Relaxed surfaces of Si2CuAl2As5 (P1)

Miller indices refer to the conventional cell with roughly a = 18.8 Å, b = 6.8 Å, c = 5.6 Å, alpha = 65.9°, beta = 81.5°, gamma = 86.5°. A slab's termination, or an adsorbate's site, needn't be the most stable one. Unless it was free, the lattice is the bulk crystal's, which may come from another functional.

A (-522) slab (36 Al, 90 As, 18 Cu and 36 Si atoms), relaxed in r2SCAN with the first 60 atoms held:
180
Lattice="6.7783 0 0 -0.5508 48.1018 0 0 0 24.21" pbc="T T F"
As 0.739 39.332 11.014
As 2.913 45.728 11.046
Si 3.386 -0.001 11.125
As 5.638 3.975 11.09
Al 3.29 9.633 11.061
As 0.981 10.472 11.063
Al 0.979 12.938 11.065
As 5.42 13.694 11.104
Si 5.457 16.077 11.087
As 3.191 16.801 11.102
Al 3.168 19.271 11.092
As 0.827 20.075 11.107
Si 0.865 22.458 11.111
As 5.365 23.159 11.134
Al 5.342 25.634 11.122
As 3 26.469 11.127
Al 0.777 32.017 11.133
As 5.265 32.948 11.1
Si 5.229 35.333 11.095
As 3.033 36.134 11.086
Cu 2.969 38.512 11.101
Si 0.659 41.711 11.104
Cu 5.13 44.895 11.127
As 1.156 0.813 11.171
Cu 1.078 3.169 11.17
Al 5.587 6.39 11.154
As 3.269 7.191 11.223
Si 3.003 28.855 11.219
As 0.777 29.591 11.205
As 5.204 42.53 11.15
As -0.135 16.888 12.987
As 2.039 23.284 13.018
Al 1.865 35.291 13.033
As 6.334 36.13 13.035
Al 6.332 38.596 13.037
Si 6.769 0.014 13.083
As 4.491 0.715 13.106
Al 4.467 3.19 13.094
As 2.126 4.025 13.1
Al -0.097 9.574 13.105
As 4.391 10.504 13.072
Si 4.355 12.89 13.067
As 2.159 13.69 13.058
Cu 2.095 16.068 13.073
Si -0.215 19.267 13.076
As 4.33 20.086 13.123
Cu 4.256 22.452 13.099
Si 1.961 25.658 13.098
As -0.269 26.471 13.143
Cu 6.432 28.827 13.142
As 4.214 29.634 13.062
Al 4.162 32.048 13.127
As 3.995 39.353 13.076
Si 4.032 41.736 13.06
As 1.766 42.459 13.074
Al 1.743 44.929 13.064
As 6.18 45.733 13.079
Si 2.128 6.412 13.191
As 6.681 7.147 13.177
As 1.845 32.849 13.196
As 5.476 13.66 6.55
As 0.849 19.965 6.602
As 3.053 26.316 6.665
As 0.919 0.681 6.824
As 3.083 7.22 6.885
As 5.241 32.749 6.898
As 2.915 36.081 6.909
As 5.067 42.529 6.929
As 0.631 29.581 6.953
As 5.393 3.859 7.104
As 0.784 10.52 7.123
As 2.943 16.856 7.121
As 5.124 23.188 7.142
As 0.638 39.197 7.129
As 2.881 45.684 7.215
Al 0.813 2.889 7.627
Al 5.133 6.2 7.609
Si 0.381 31.788 7.637
Cu 4.889 34.984 7.647
Al 2.975 9.488 7.655
Al 5.098 15.715 7.721
Al 0.511 22.063 7.738
Al 2.718 28.489 7.666
Si 2.661 38.187 7.731
Cu 0.252 41.471 7.706
Cu 2.37 47.98 7.704
Si 2.57 19.114 7.834
Si 4.823 25.471 7.821
Si 4.867 44.615 7.801
Si 0.342 12.771 7.877
Cu 4.766 13.071 8.843
Cu 0.136 19.383 8.887
Cu 2.281 25.72 8.924
Al 0.1 0.073 9.003
As 2.233 13.63 9.04
Al 4.214 32.097 9.006
Al 1.906 35.408 9.016
Al 4.113 41.779 9.035
Al 2.23 6.409 9.063
As 6.684 7.293 9.131
Si 6.63 9.668 9.116
As 4.472 10.623 9.148
Si 2.064 16 9.141
As 4.406 19.989 9.063
As -0.193 26.344 9.085
Al -0.308 28.8 9.135
As 1.871 32.895 9.066
Si -0.426 38.515 9.087
As 4.115 39.31 9.139
Si 1.771 44.925 9.125
As 4.476 0.815 9.181
Si 4.445 3.225 9.187
As 2.219 3.984 9.242
As -0.146 16.915 9.204
Si 4.237 22.361 9.169
As 2.034 23.277 9.213
As 6.319 36.122 9.152
As 1.743 42.537 9.167
As -0.463 45.708 9.214
As 4.151 29.61 9.276
As 5.529 13.727 14.942
As 1.173 0.838 14.982
As 3.379 7.156 15.046
As 3.207 16.904 15.001
As 0.911 20.003 15.016
As 5.409 23.274 15.03
As 0.85 29.761 15.024
As 0.735 39.559 15.044
As 5.19 42.56 14.979
Si 5.03 44.934 15.018
Si 1.012 3.219 15.067
As 5.58 4.117 15.136
As 0.954 10.37 15.148
Al 1.054 12.85 15.089
Al 5.57 16.243 15.139
Si 3.181 19.285 15.054
Al 0.979 22.491 15.131
Si 5.369 25.649 15.07
As 3.086 26.384 15.051
Al 3.164 28.874 15.139
As 2.952 36.215 15.057
Si 2.914 38.614 15.089
As 2.827 45.854 15.098
Al 3.274 9.59 15.152
Si 0.743 32.144 15.23
As 5.269 32.85 15.155
Al 5.274 35.314 15.173
Cu 3.594 0.299 15.323
Cu 0.873 42.065 15.298
Cu 5.8 6.676 15.388
Si 1.37 44.453 16.346
Si 4.127 2.696 16.375
Cu 6.251 18.807 16.442
Si 3.915 22.202 16.425
Si 6.136 28.654 16.357
Al 1.711 6.144 16.497
Si 6.259 9.067 16.477
Al 4.128 12.547 16.528
Si 1.79 15.862 16.494
Cu 1.649 25.23 16.488
Al 6.044 38.367 16.542
Al 3.495 41.628 16.482
Al 5.737 47.929 16.453
Cu 3.801 31.772 16.619
Al 1.445 35.123 16.644
As 4.239 19.963 17.004
As 6.44 26.431 16.984
As 6.114 45.521 17.033
As 2.091 3.74 17.111
As 3.852 39.294 17.133
As 2.051 13.631 17.21
As 4.244 29.55 17.218
As 1.788 32.821 17.18
As 4.362 10.232 17.273
As -0.183 16.642 17.307
As 1.99 23.054 17.272
As 6.159 36.115 17.334
As 4.404 0.79 17.599
As 1.613 42.594 17.612
As 6.624 7.149 17.657

A (432) slab (36 Al, 90 As, 18 Cu and 36 Si atoms), relaxed in r2SCAN with the first 60 atoms held:
180
Lattice="16.6521 0 0 5.4885 19.6889 0 0 0 24.0807" pbc="T T F"
As 7.984 1.335 11.033
As 11.614 2.535 11.044
Al 4.709 4.573 11.034
Al 8.407 5.981 11.049
As 4.209 11.829 11.026
As 18.985 17.024 10.993
Al 12.034 19.04 11.045
As 4.154 0.028 11.054
Cu 10.232 0.614 11.055
Si 13.872 1.907 11.093
Al 0.999 3.258 11.066
As 15.274 3.861 11.085
As 2.356 5.329 11.117
As 6.045 6.66 11.069
Si 12.061 7.292 11.096
As 9.817 7.948 11.111
Al 15.765 8.657 11.127
As 13.384 9.263 11.089
Cu 2.84 9.894 11.086
As 17.23 10.628 11.07
Si 6.509 11.228 11.082
Si 10.22 12.514 11.077
As 7.924 13.137 11.125
Al 13.91 13.841 11.075
As 11.522 14.493 11.064
Cu 17.6 15.109 11.067
As 15.348 15.844 11.067
Si 4.643 16.44 11.066
Si 8.343 17.734 11.066
As 6.051 18.355 11.109
As 14.438 0.669 12.994
As 1.416 1.87 13.005
Al 7.453 2.592 13.027
As 5.076 3.195 13.046
Al 11.163 3.907 12.995
Al 14.861 5.315 13.011
As 12.499 5.994 13.03
Cu 9.294 9.228 13.048
As 7.032 9.963 13.031
Si 12.963 10.562 13.043
As 10.663 11.163 12.987
Si 16.674 11.848 13.038
Al 3.712 13.175 13.037
As 17.976 13.827 13.025
Cu 7.402 14.443 13.028
As 5.15 15.179 13.028
Si 11.098 15.774 13.028
As 8.787 16.358 12.954
Si 14.797 17.068 13.027
Al 18.488 18.375 13.006
As 16.096 19.051 13.016
Cu 5.523 19.637 13.016
Si 3.674 1.241 13.054
As 8.81 4.663 13.078
Si 1.863 6.626 13.057
As 16.271 7.283 13.073
Al 5.567 7.991 13.088
As 3.186 8.597 13.051
As 14.378 12.471 13.086
As 12.506 17.689 13.071
As 13.487 9.366 6.597
As 11.678 14.424 6.612
As 9.768 19.613 6.591
As 11.525 2.795 6.793
As 15.363 4.031 6.924
As 2.254 5.305 6.946
As 9.714 8.166 6.902
As 8.025 13.39 6.924
As 6.138 18.581 6.871
As 6.002 6.867 7.016
As 4.191 12.156 6.964
As 18.972 17.317 6.972
As 7.759 1.445 7.129
As 15.16 15.913 7.148
As 17.016 10.704 7.174
Cu 13.736 2.465 7.594
Al 4.563 4.994 7.642
Al 8.304 6.356 7.607
Al 11.991 7.777 7.59
Cu 6.451 11.771 7.64
Cu 21.25 16.967 7.621
Al 10.181 1.05 7.667
Si 17.465 3.628 7.706
Si 10.15 13.086 7.725
Si 8.249 18.233 7.678
Si 15.392 9.094 7.78
Al 19.437 10.381 7.761
Si 13.636 14.243 7.801
Al 17.559 15.556 7.778
Si 11.712 19.462 7.799
Cu 3.959 0.964 8.815
Cu 11.295 15.44 8.84
Al 11.255 3.802 8.949
Cu 13.212 10.295 8.878
As 1.622 1.914 9.037
Al 14.875 5.175 9.002
Al 1.908 6.621 9.01
Si 3.854 13.134 9.034
Al 7.451 14.451 9.026
Si 18.605 18.338 9.02
Al 5.546 19.619 8.998
As 14.336 0.717 9.069
Si 7.405 2.636 9.144
As 5.097 3.132 9.063
As 8.858 4.532 9.127
As 16.166 7.319 9.12
Si 5.633 7.97 9.092
Al 9.324 9.295 9.06
As 6.95 9.97 9.108
As 10.878 11.287 9.12
Si 16.715 11.95 9.145
As 14.352 12.439 9.125
As 5.087 15.185 9.097
As 8.984 16.489 9.121
Si 14.824 17.152 9.129
As 12.434 17.612 9.08
As 12.53 5.98 9.15
As 3.36 8.546 9.176
As 18.188 13.756 9.233
As 16.286 18.976 9.201
As 9.718 7.79 14.914
As 13.596 9.312 14.948
As 7.828 13.039 14.875
As 11.704 14.542 14.943
As 15.213 15.616 14.933
Al 8.274 17.755 14.933
As 5.893 18.315 14.922
As 9.806 19.645 14.931
As 7.83 1.062 14.985
As 11.554 2.486 14.988
Al 0.982 3.265 15.006
As 15.257 3.989 15.019
As 2.306 5.356 15.018
As 17.107 10.454 14.966
Si 6.402 11.134 15.016
Al 10.214 12.574 14.973
Si 21.179 16.366 15.007
As 18.913 17.052 15.044
Si 10.142 0.512 15.108
Al 13.931 1.828 15.1
Al 4.679 4.585 15.101
Si 8.275 5.895 15.08
As 6.049 6.602 15.063
Al 12.103 7.334 15.084
Si 2.803 9.87 15.077
As 4.147 11.838 15.058
Si 17.583 15.071 15.067
Cu 15.864 8.31 15.219
Cu 13.93 13.443 15.236
Cu 12.031 18.592 15.26
Si 9.138 9.613 16.151
Si 7.257 14.822 16.153
Si 12.962 11.137 16.305
Si 11.054 16.35 16.305
Si 16.472 0.296 16.388
Al 3.58 1.652 16.462
Al 7.271 2.883 16.482
Al 11.011 4.299 16.458
Si 14.807 5.793 16.456
Al 18.228 7.219 16.48
Cu 5.404 8.385 16.45
Al 16.451 12.325 16.474
Cu 20.149 13.583 16.47
Al 14.551 17.468 16.468
Cu 18.318 18.79 16.492
As 7.022 10.035 16.99
As 10.675 11.221 16.978
As 5.13 15.227 16.971
As 8.77 16.45 16.973
As 1.273 1.985 17.112
As 8.72 4.778 17.114
As 12.577 6.057 17.125
As 3.174 8.892 17.125
As 17.929 14.107 17.131
As 16.074 19.227 17.134
As 14.396 0.707 17.203
As 5.035 3.406 17.235
As 16.047 7.351 17.504
As 14.253 12.533 17.517
As 12.377 17.691 17.543

A (1-10) slab (12 Al, 30 As, 6 Cu and 12 Si atoms), relaxed in r2SCAN with the first 20 atoms held:
60
Lattice="5.5837 0 0 -0.0005 19.5869 0 0 0 24.0617" pbc="T T F"
Al 2.781 2.012 11.049
Si 2.792 9.776 11.037
As 1.446 11.743 10.989
Si 2.808 13.687 11.035
As 1.423 15.629 11.044
As 1.335 0.034 11.075
As 1.355 4.035 11.05
Cu 2.793 5.913 11.059
As 1.417 7.838 11.112
Al 2.792 17.693 11.087
As 4.222 5.917 12.95
Cu 0.015 0.114 13.031
Si 5.581 3.961 13.009
Si 5.577 7.86 13.018
As 4.112 9.737 13.019
Al 0.021 11.689 12.99
As 4.183 13.703 12.966
Al 5.552 15.767 13.038
As 4.206 17.787 13.05
As 4.211 2.019 13.076
As 1.274 11.66 6.599
As 1.15 0.086 6.93
As 1.262 15.628 6.874
As 1.313 4.067 7.148
As 1.378 7.859 7.095
Cu 2.35 2 7.606
Al 2.341 13.597 7.59
Al 2.348 17.694 7.564
Si 2.207 9.966 7.775
Si 2.396 5.917 8.019
Cu 0.313 11.657 8.873
Si 0.128 0.087 9.012
As 4.206 1.952 9.01
Al 5.582 15.651 8.96
Si 0.038 3.826 9.085
Al 5.544 7.892 9.108
As 4.145 9.93 9.12
As 4.25 13.572 9.119
As 4.261 17.728 9.113
As 4.303 5.811 9.228
As 1.539 0.109 14.847
Si 2.864 2.102 15.046
As 1.317 3.942 14.994
As 1.333 7.997 14.966
As 1.445 11.624 14.989
Al 2.778 13.692 15.037
As 1.473 15.784 14.998
Si 2.875 17.747 14.999
Al 2.804 5.917 15.059
Cu 3.08 9.773 15.205
Al 5.198 0.183 16.3
Si 4.939 8.01 16.309
Cu 5.033 4.206 16.42
Si 5.146 11.687 16.354
Al 5.174 15.706 16.485
As 4.027 2.148 17.044
As 4.088 13.631 17.131
As 4.006 17.737 17.067
As 3.95 6.149 17.183
As 4.181 9.899 17.409
